Relaxed surfaces of TcHf2Nb9 (C2/m)

Miller indices refer to the conventional cell with roughly a = 4.7 Å, b = 4.7 Å, c = 20.1 Å, beta = 92.6°. A slab's termination, or an adsorbate's site, needn't be the most stable one. Unless it was free, the lattice is the bulk crystal's, which may come from another functional.

A (001) slab (2 Hf, 9 Nb and 1 Tc atoms), relaxed in r2SCAN with the first 6 atoms held:
12
Lattice="3.3068 0 0 -0.036 3.3066 0 0 0 33.0745" pbc="T T F"
Nb 1.911 1.932 12.38
Nb 0.239 0.242 14.01
Nb 1.839 1.859 15.639
Nb 0.147 0.148 17.324
Nb 1.706 1.725 18.967
Nb 3.269 3.304 20.519
Nb 0.277 0.28 7.593
Nb 1.92 1.941 9.031
Nb 0.288 0.291 10.667
Hf 1.628 1.646 22.41
Tc 3.269 3.304 24.097
Hf 1.636 1.653 25.488

A (100) slab (10 Hf, 45 Nb and 5 Tc atoms), relaxed in r2SCAN:
60
Lattice="4.7019 0 0 0 20.0228 0 0 0 24.5404" pbc="T T F"
Hf 2.351 1.367 7.693
Nb 2.351 4.973 7.689
Nb 0 6.552 7.732
Nb 2.351 8.23 7.745
Nb 0 9.85 7.738
Nb 2.351 11.473 7.747
Nb 0 13.151 7.735
Nb 2.351 14.729 7.692
Hf 2.351 18.336 7.694
Tc 0 19.862 7.724
Nb 0 3.395 7.769
Nb 0 16.309 7.772
Nb 2.351 3.29 9.849
Hf 0 1.413 9.945
Nb 2.351 16.414 9.851
Hf 0 18.291 9.946
Tc 2.351 19.864 9.925
Nb 0 4.896 9.95
Nb 2.351 6.527 9.965
Nb 0 8.221 9.956
Nb 2.351 9.852 9.959
Nb 0 11.482 9.957
Nb 2.351 13.176 9.967
Nb 0 14.808 9.952
Hf 2.351 1.425 12.27
Nb 0 3.337 12.27
Nb 2.351 4.848 12.269
Nb 0 6.494 12.269
Nb 2.351 8.219 12.27
Nb 0 9.853 12.27
Nb 2.351 11.487 12.27
Nb 0 13.212 12.271
Nb 2.351 14.859 12.271
Nb 0 16.369 12.271
Hf 2.351 18.281 12.271
Tc 0 19.865 12.27
Hf 0 1.415 14.594
Nb 0 4.899 14.588
Nb 2.351 6.53 14.573
Nb 0 8.224 14.583
Nb 2.351 9.855 14.582
Nb 0 11.485 14.584
Nb 2.351 13.179 14.575
Nb 0 14.811 14.59
Hf 0 18.293 14.595
Tc 2.351 19.866 14.615
Nb 2.351 3.292 14.689
Nb 2.351 16.416 14.692
Hf 2.351 1.371 16.846
Nb 0 3.397 16.769
Nb 2.351 4.977 16.848
Nb 0 6.555 16.805
Nb 2.351 8.234 16.793
Nb 0 9.856 16.802
Nb 2.351 11.476 16.795
Nb 0 13.155 16.808
Nb 0 16.312 16.771
Hf 2.351 18.339 16.847
Tc 0 19.867 16.816
Nb 2.351 14.733 16.851

A (010) slab (10 Hf, 45 Nb and 5 Tc atoms), relaxed in r2SCAN:
60
Lattice="4.651 0 0 -0.6809 20.0112 0 0 0 24.4037" pbc="T T F"
Tc 0 0 7.631
Hf 2.338 1.533 7.596
Nb 2.209 5.12 7.575
Nb -0.226 6.715 7.614
Nb 2.024 8.385 7.621
Nb -0.34 10.006 7.612
Nb 1.946 11.626 7.621
Nb 4.196 13.296 7.614
Nb 1.761 14.891 7.575
Hf 1.632 18.478 7.596
Nb 0.018 3.542 7.662
Nb 3.952 16.469 7.662
Tc 2.325 0 9.846
Nb 2.31 3.451 9.775
Nb 1.66 16.56 9.775
Hf 0.013 1.574 9.865
Nb -0.115 5.056 9.856
Nb 2.099 6.692 9.858
Nb 4.356 8.378 9.864
Nb 1.985 10.006 9.864
Nb -0.386 11.633 9.864
Nb 1.871 13.32 9.858
Nb 4.085 14.955 9.856
Hf 3.957 18.437 9.865
Tc 0 0 12.202
Hf 2.36 1.583 12.202
Nb 0.09 3.502 12.202
Nb 2.229 5.037 12.202
Nb 4.409 6.662 12.202
Nb 2.012 8.373 12.202
Nb -0.34 10.006 12.202
Nb 1.958 11.638 12.202
Nb -0.439 13.349 12.202
Nb 1.741 14.974 12.202
Nb 3.88 16.509 12.202
Hf 1.61 18.428 12.202
Hf 0.013 1.574 14.539
Nb -0.115 5.056 14.548
Nb 2.099 6.692 14.546
Nb 4.356 8.378 14.54
Nb 1.985 10.006 14.539
Nb -0.386 11.633 14.54
Nb 1.871 13.32 14.546
Nb 4.085 14.955 14.548
Hf 3.957 18.437 14.539
Tc 2.325 0 14.558
Nb 2.31 3.451 14.629
Nb 1.66 16.56 14.629
Nb 0.018 3.542 16.741
Nb 3.952 16.469 16.741
Tc 0 0 16.773
Hf 2.338 1.533 16.808
Nb 2.209 5.12 16.828
Nb -0.226 6.715 16.79
Nb 2.024 8.385 16.783
Nb -0.34 10.006 16.791
Nb 1.946 11.626 16.783
Nb 4.196 13.296 16.79
Nb 1.761 14.891 16.828
Hf 1.632 18.478 16.808
